Relaxed structures from a DFT study of 1,2,4-triazole adsorbed on bare Cu2O(111)

They can include metastable forms and reference structures, such as a clean host or a free molecule. Learned potentials proposed many of the starting structures, and made any amorphous part.

A slab (C2Cu64H3N3O32), relaxed in r2SCAN+rVV10 with the first 48 atoms held:
104
Lattice="11.9648 0 0 -5.9824 10.3618 0 0 0 30" pbc="T T F"
O 3.5 1.739 5
O 9.482 1.739 5
O 0.509 6.92 5
O 6.491 6.92 5
Cu -1.04 2.603 5.627
Cu 4.942 2.603 5.627
Cu -4.031 7.784 5.627
Cu 1.951 7.784 5.627
Cu 3.378 0.077 5.687
Cu 9.361 0.077 5.687
Cu 2.124 2.662 5.716
Cu 8.107 2.662 5.716
Cu 0.387 5.258 5.687
Cu 6.369 5.258 5.687
Cu -0.867 7.843 5.716
Cu 5.116 7.843 5.716
O 0.505 3.472 6.111
O 6.487 3.472 6.111
O -2.486 8.653 6.111
O 3.496 8.653 6.111
Cu -2.011 4.684 6.224
Cu 3.971 4.684 6.224
Cu -5.002 9.865 6.224
Cu 0.98 9.865 6.224
O -0.15 0.395 7.472
O 5.833 0.395 7.472
O -3.141 5.576 7.472
O 2.841 5.576 7.472
Cu 0.05 3.676 7.914
Cu 6.032 3.676 7.914
Cu -2.941 8.857 7.914
Cu 3.041 8.857 7.914
Cu 1.334 1.229 8.211
Cu 4.325 1.218 8.158
Cu 7.316 1.229 8.211
Cu 10.307 1.218 8.158
Cu -1.658 6.41 8.211
Cu 1.334 6.399 8.158
Cu 4.325 6.41 8.211
Cu 7.316 6.399 8.158
Cu 2.772 3.872 8.253
Cu 8.754 3.872 8.253
Cu -0.219 9.053 8.253
Cu 5.763 9.053 8.253
O 2.842 2.11 8.836
O 8.824 2.11 8.836
O -0.149 7.291 8.836
O 5.833 7.291 8.836
O -0.266 3.897 9.736
O 2.724 8.935 9.744
O -3.302 9.095 9.723
O 5.8 3.683 9.753
Cu 1.326 4.678 10.307
Cu 7.241 4.717 10.303
Cu 4.219 9.909 10.274
Cu -0.29 2.189 10.447
Cu -1.756 4.79 10.374
Cu 2.814 7.202 10.393
Cu -3.284 7.381 10.42
Cu -4.776 9.992 10.395
Cu 5.78 1.972 10.473
Cu 4.329 4.545 10.458
Cu 1.237 9.757 10.475
Cu -1.776 9.852 10.463
Cu 8.769 1.834 10.66
Cu 2.703 2.152 10.662
Cu 5.78 7.048 10.666
Cu -0.342 7.244 10.661
O 8.7 5.646 11.027
O 11.652 0.454 11.054
O 2.861 5.475 11.051
O 5.741 0.253 11.185
O 8.815 1.45 12.482
O 2.551 2.223 12.496
Cu 8.5 4.432 12.462
O 5.787 6.742 12.502
O -0.565 7.208 12.495
Cu 5.333 9.62 12.478
Cu 1.822 5.445 12.631
Cu 2.469 0.39 12.731
Cu -2.109 8.204 12.689
Cu 4.287 2.778 12.813
Cu 7.309 2.404 12.95
Cu 10.132 2.674 12.9
Cu 0.98 3.106 12.882
Cu 5.973 4.942 12.883
Cu -0.574 5.418 12.945
Cu 1.134 7.795 12.918
Cu 7.096 7.973 12.9
Cu 2.852 10.015 12.903
Cu 5.423 0.141 12.997
Cu 4.21 7.576 12.981
O -3.538 9.071 13.452
O 5.865 3.271 13.555
O -0.56 3.738 13.591
O 2.708 8.352 13.598
H -2.659 9.483 14.831
N -0.777 10.355 14.842
N -1.885 9.847 15.436
H 6.951 0.794 15.711
C 5.982 0.349 15.866
C -1.721 9.921 16.757
N 5.435 0.097 17.064
H -2.466 9.58 17.457

A slab (C2Cu64H3N3O32), relaxed in r2SCAN+rVV10 with the first 48 atoms held:
104
Lattice="11.9648 0 0 -5.9824 10.3618 0 0 0 30" pbc="T T F"
O 3.5 1.739 5
O 9.482 1.739 5
O 0.509 6.92 5
O 6.491 6.92 5
Cu -1.04 2.603 5.627
Cu 4.942 2.603 5.627
Cu -4.031 7.784 5.627
Cu 1.951 7.784 5.627
Cu 3.378 0.077 5.687
Cu 9.361 0.077 5.687
Cu 2.124 2.662 5.716
Cu 8.107 2.662 5.716
Cu 0.387 5.258 5.687
Cu 6.369 5.258 5.687
Cu -0.867 7.843 5.716
Cu 5.116 7.843 5.716
O 0.505 3.472 6.111
O 6.487 3.472 6.111
O -2.486 8.653 6.111
O 3.496 8.653 6.111
Cu -2.011 4.684 6.224
Cu 3.971 4.684 6.224
Cu -5.002 9.865 6.224
Cu 0.98 9.865 6.224
O -0.15 0.395 7.472
O 5.833 0.395 7.472
O -3.141 5.576 7.472
O 2.841 5.576 7.472
Cu 0.05 3.676 7.914
Cu 6.032 3.676 7.914
Cu -2.941 8.857 7.914
Cu 3.041 8.857 7.914
Cu 1.334 1.229 8.211
Cu 4.325 1.218 8.158
Cu 7.316 1.229 8.211
Cu 10.307 1.218 8.158
Cu -1.658 6.41 8.211
Cu 1.334 6.399 8.158
Cu 4.325 6.41 8.211
Cu 7.316 6.399 8.158
Cu 2.772 3.872 8.253
Cu 8.754 3.872 8.253
Cu -0.219 9.053 8.253
Cu 5.763 9.053 8.253
O 2.842 2.11 8.836
O 8.824 2.11 8.836
O -0.149 7.291 8.836
O 5.833 7.291 8.836
O -0.231 3.74 9.75
O 5.811 3.924 9.74
O 2.67 8.864 9.733
O -3.211 9.09 9.741
Cu -1.695 4.739 10.292
Cu -4.795 9.858 10.33
Cu 1.257 9.911 10.315
Cu -0.292 2.003 10.397
Cu 5.822 2.207 10.431
Cu 7.303 4.815 10.388
Cu -3.157 7.381 10.448
Cu 4.162 9.7 10.44
Cu -1.704 9.969 10.371
Cu 1.269 4.563 10.461
Cu 4.293 4.687 10.476
Cu 2.727 7.158 10.464
Cu 8.78 1.851 10.664
Cu 2.943 2.095 10.668
Cu -0.224 7.022 10.658
Cu 5.86 7.322 10.669
O 5.78 0.471 11.035
O 11.605 0.274 11.053
O -3.146 5.647 11.056
O 2.743 5.437 11.169
O 8.732 1.531 12.497
O 3.082 2.076 12.511
Cu 9.13 4.435 12.476
O -0.347 6.664 12.481
O 5.935 7.389 12.509
Cu 0.011 9.638 12.483
Cu 0.674 0.312 12.636
Cu 4.638 3.048 12.733
Cu 6.038 5.56 12.759
Cu 4.2 7.941 12.817
Cu 3.07 0.283 12.947
Cu 1.378 2.655 12.922
Cu 7.414 2.763 12.868
Cu -0.351 4.864 12.893
Cu -1.66 7.899 12.881
Cu -4.472 8.311 12.876
Cu 2.537 10.101 12.895
Cu 10.291 2.398 12.984
Cu 2.931 5.308 12.995
Cu 1.171 7.595 12.958
O 6.108 3.872 13.423
O -0.193 3.211 13.613
O 2.629 8.431 13.578
O -2.935 8.961 13.578
N 3.048 5.175 14.853
H 5.033 4.395 15.149
H 1.139 5.899 15.544
C 4.096 4.756 15.561
C 2.116 5.517 15.793
N 3.778 4.854 16.851
N 2.525 5.335 17.026
H 4.342 4.62 17.651

A slab (C2Cu64H3N3O32), relaxed in r2SCAN+rVV10 with the first 48 atoms held:
104
Lattice="11.9648 0 0 -5.9824 10.3618 0 0 0 30" pbc="T T F"
O 3.5 1.739 5
O 9.482 1.739 5
O 0.509 6.92 5
O 6.491 6.92 5
Cu -1.04 2.603 5.627
Cu 4.942 2.603 5.627
Cu -4.031 7.784 5.627
Cu 1.951 7.784 5.627
Cu 3.378 0.077 5.687
Cu 9.361 0.077 5.687
Cu 2.124 2.662 5.716
Cu 8.107 2.662 5.716
Cu 0.387 5.258 5.687
Cu 6.369 5.258 5.687
Cu -0.867 7.843 5.716
Cu 5.116 7.843 5.716
O 0.505 3.472 6.111
O 6.487 3.472 6.111
O -2.486 8.653 6.111
O 3.496 8.653 6.111
Cu -2.011 4.684 6.224
Cu 3.971 4.684 6.224
Cu -5.002 9.865 6.224
Cu 0.98 9.865 6.224
O -0.15 0.395 7.472
O 5.833 0.395 7.472
O -3.141 5.576 7.472
O 2.841 5.576 7.472
Cu 0.05 3.676 7.914
Cu 6.032 3.676 7.914
Cu -2.941 8.857 7.914
Cu 3.041 8.857 7.914
Cu 1.334 1.229 8.211
Cu 4.325 1.218 8.158
Cu 7.316 1.229 8.211
Cu 10.307 1.218 8.158
Cu -1.658 6.41 8.211
Cu 1.334 6.399 8.158
Cu 4.325 6.41 8.211
Cu 7.316 6.399 8.158
Cu 2.772 3.872 8.253
Cu 8.754 3.872 8.253
Cu -0.219 9.053 8.253
Cu 5.763 9.053 8.253
O 2.842 2.11 8.836
O 8.824 2.11 8.836
O -0.149 7.291 8.836
O 5.833 7.291 8.836
O 5.766 3.76 9.748
O -0.363 3.983 9.704
O -3.342 9.046 9.723
O 2.792 8.992 9.751
Cu 1.251 4.702 10.28
Cu -1.748 9.841 10.26
Cu 4.272 9.979 10.306
Cu 5.805 2.023 10.391
Cu -0.346 2.289 10.446
Cu 4.282 4.629 10.425
Cu 2.816 7.246 10.367
Cu 1.288 9.813 10.444
Cu -4.786 9.997 10.391
Cu 7.2 4.688 10.476
Cu -1.848 4.812 10.454
Cu -3.364 7.355 10.479
Cu 8.753 2.007 10.664
Cu 2.587 2.236 10.664
Cu 5.672 7.183 10.661
Cu -0.433 7.434 10.657
O 5.744 0.289 11.034
O 2.778 5.509 11.011
O -0.262 0.558 11.058
O 8.623 5.647 11.194
Cu 4.524 0.643 12.433
Cu 1.609 5.961 12.424
O 8.706 1.89 12.5
O 2.268 2.466 12.487
O 5.502 7.078 12.498
O -0.794 7.726 12.465
Cu 5.154 10.038 12.637
Cu 7.077 2.739 12.72
Cu 5.591 5.244 12.698
Cu 10.054 3.12 12.804
Cu 8.689 0.09 12.889
Cu 3.989 2.982 12.891
Cu 0.798 3.522 12.863
Cu -0.731 5.945 12.937
Cu 3.945 7.964 12.941
Cu 0.925 8.247 12.893
Cu 6.854 8.267 12.91
Cu -2.338 8.648 12.884
Cu 2.203 0.684 12.971
Cu 8.356 5.397 13.003
O 5.611 3.566 13.442
O -0.705 4.258 13.54
O 2.488 8.799 13.588
O -3.846 9.357 13.588
H 6.409 4.091 14.828
N 8.134 5.244 14.848
N 7.126 4.552 15.437
H -2.207 6.265 15.724
C -3.101 5.68 15.874
C 7.302 4.605 16.758
N 8.383 5.308 17.07
H 6.633 4.124 17.453

A slab (C2Cu64H3N3O32), relaxed in r2SCAN+rVV10 with the first 48 atoms held:
104
Lattice="11.9648 0 0 -5.9824 10.3618 0 0 0 30" pbc="T T F"
O 3.5 1.739 5
O 9.482 1.739 5
O 0.509 6.92 5
O 6.491 6.92 5
Cu -1.04 2.603 5.627
Cu 4.942 2.603 5.627
Cu -4.031 7.784 5.627
Cu 1.951 7.784 5.627
Cu 3.378 0.077 5.687
Cu 9.361 0.077 5.687
Cu 2.124 2.662 5.716
Cu 8.107 2.662 5.716
Cu 0.387 5.258 5.687
Cu 6.369 5.258 5.687
Cu -0.867 7.843 5.716
Cu 5.116 7.843 5.716
O 0.505 3.472 6.111
O 6.487 3.472 6.111
O -2.486 8.653 6.111
O 3.496 8.653 6.111
Cu -2.011 4.684 6.224
Cu 3.971 4.684 6.224
Cu -5.002 9.865 6.224
Cu 0.98 9.865 6.224
O -0.15 0.395 7.472
O 5.833 0.395 7.472
O -3.141 5.576 7.472
O 2.841 5.576 7.472
Cu 0.05 3.676 7.914
Cu 6.032 3.676 7.914
Cu -2.941 8.857 7.914
Cu 3.041 8.857 7.914
Cu 1.334 1.229 8.211
Cu 4.325 1.218 8.158
Cu 7.316 1.229 8.211
Cu 10.307 1.218 8.158
Cu -1.658 6.41 8.211
Cu 1.334 6.399 8.158
Cu 4.325 6.41 8.211
Cu 7.316 6.399 8.158
Cu 2.772 3.872 8.253
Cu 8.754 3.872 8.253
Cu -0.219 9.053 8.253
Cu 5.763 9.053 8.253
O 2.842 2.11 8.836
O 8.824 2.11 8.836
O -0.149 7.291 8.836
O 5.833 7.291 8.836
O 5.726 3.743 9.746
O -0.328 3.923 9.715
O -3.263 9.095 9.733
O 2.827 8.858 9.76
Cu 7.209 4.73 10.282
Cu -1.664 9.855 10.308
Cu 4.265 9.888 10.322
Cu 5.821 2.008 10.39
Cu -0.305 2.214 10.427
Cu 1.204 4.674 10.445
Cu -1.794 4.833 10.394
Cu -3.285 7.389 10.447
Cu -4.75 9.988 10.378
Cu 4.24 4.571 10.47
Cu 2.795 7.146 10.469
Cu 1.349 9.708 10.461
Cu 8.758 1.845 10.662
Cu 2.633 2.102 10.664
Cu 5.8 7.027 10.657
Cu -0.302 7.327 10.662
O 5.861 0.276 11.043
O -0.276 0.478 11.035
O 8.649 5.657 11.053
O 2.749 5.422 11.16
O 8.751 1.519 12.497
O 2.414 2.12 12.504
Cu 8.355 4.442 12.474
O 5.868 6.687 12.481
O -0.454 7.425 12.497
Cu 5.529 9.684 12.513
Cu 4.802 0.35 12.607
Cu 0.863 3.089 12.75
Cu -0.538 5.595 12.769
Cu 1.286 7.984 12.77
Cu 4.122 2.691 12.908
Cu 10.061 2.768 12.855
Cu 5.871 4.883 12.886
Cu 4.351 7.621 12.939
Cu 7.168 7.929 12.899
Cu -2.006 8.35 12.87
Cu 2.978 10.101 12.928
Cu 2.415 0.329 12.953
Cu 7.192 2.398 12.961
Cu 2.483 5.368 12.98
O -0.62 3.902 13.39
O 5.71 3.219 13.575
O 2.864 8.418 13.608
O -3.534 9.008 13.587
N 2.355 5.419 14.836
H 2.654 7.452 14.999
H 1.959 3.465 15.523
N 2.481 6.574 15.535
C 2.116 4.503 15.774
C 2.313 6.299 16.829
N 2.083 5.007 17.016
H 2.363 7.054 17.597

A slab (C2Cu64H3N3O32), relaxed in r2SCAN+rVV10 with the first 48 atoms held:
104
Lattice="11.9648 0 0 -5.9824 10.3618 0 0 0 30" pbc="T T F"
O 3.5 1.739 5
O 9.482 1.739 5
O 0.509 6.92 5
O 6.491 6.92 5
Cu -1.04 2.603 5.627
Cu 4.942 2.603 5.627
Cu -4.031 7.784 5.627
Cu 1.951 7.784 5.627
Cu 3.378 0.077 5.687
Cu 9.361 0.077 5.687
Cu 2.124 2.662 5.716
Cu 8.107 2.662 5.716
Cu 0.387 5.258 5.687
Cu 6.369 5.258 5.687
Cu -0.867 7.843 5.716
Cu 5.116 7.843 5.716
O 0.505 3.472 6.111
O 6.487 3.472 6.111
O -2.486 8.653 6.111
O 3.496 8.653 6.111
Cu -2.011 4.684 6.224
Cu 3.971 4.684 6.224
Cu -5.002 9.865 6.224
Cu 0.98 9.865 6.224
O -0.15 0.395 7.472
O 5.833 0.395 7.472
O -3.141 5.576 7.472
O 2.841 5.576 7.472
Cu 0.05 3.676 7.914
Cu 6.032 3.676 7.914
Cu -2.941 8.857 7.914
Cu 3.041 8.857 7.914
Cu 1.334 1.229 8.211
Cu 4.325 1.218 8.158
Cu 7.316 1.229 8.211
Cu 10.307 1.218 8.158
Cu -1.658 6.41 8.211
Cu 1.334 6.399 8.158
Cu 4.325 6.41 8.211
Cu 7.316 6.399 8.158
Cu 2.772 3.872 8.253
Cu 8.754 3.872 8.253
Cu -0.219 9.053 8.253
Cu 5.763 9.053 8.253
O 2.842 2.11 8.836
O 8.824 2.11 8.836
O -0.149 7.291 8.836
O 5.833 7.291 8.836
O -0.354 3.875 9.724
O 2.768 8.942 9.745
O -3.359 9.17 9.703
O 5.794 3.811 9.753
Cu 1.236 4.662 10.279
Cu 7.266 4.809 10.301
Cu -1.748 9.889 10.287
Cu 5.802 2.066 10.375
Cu 4.29 4.633 10.44
Cu -1.801 4.818 10.396
Cu 2.824 7.202 10.381
Cu -3.339 7.478 10.447
Cu 1.289 9.814 10.434
Cu -0.372 2.177 10.46
Cu 4.194 9.867 10.488
Cu -4.844 9.991 10.46
Cu 8.634 1.979 10.654
Cu 2.605 2.256 10.657
Cu 5.735 7.226 10.669
Cu -0.424 7.41 10.662
O 5.762 0.328 11.014
O 2.759 5.462 11.019
O -3.253 5.747 11.063
O 11.605 0.47 11.182
Cu 4.621 0.774 12.448
Cu 1.585 5.895 12.434
O 8.465 1.905 12.491
O 2.271 2.56 12.461
O 5.669 7.13 12.51
O -0.764 7.618 12.486
Cu 8.109 4.9 12.64
Cu 8.566 0.082 12.77
Cu 9.834 3.106 12.81
Cu 0.707 3.49 12.789
Cu 4.038 7.951 12.789
Cu 7.034 8.335 12.814
Cu 3.978 3.092 12.905
Cu 5.683 5.336 12.924
Cu 0.951 8.173 12.875
Cu -2.22 8.695 12.871
Cu 11.434 0.727 12.996
Cu 2.283 0.781 12.953
Cu 6.938 2.818 12.966
Cu -0.768 5.84 12.986
O 2.557 8.758 13.421
O -3.714 9.453 13.549
O 5.511 3.683 13.634
O -0.822 4.125 13.584
N 11.326 0.947 14.84
H -0.716 3.021 14.934
N -0.699 2.139 15.486
H 5.365 9.353 15.624
C 11.308 0.05 15.826
C -0.752 1.902 16.798
N 11.239 0.6 17.048
H -0.807 2.69 17.53
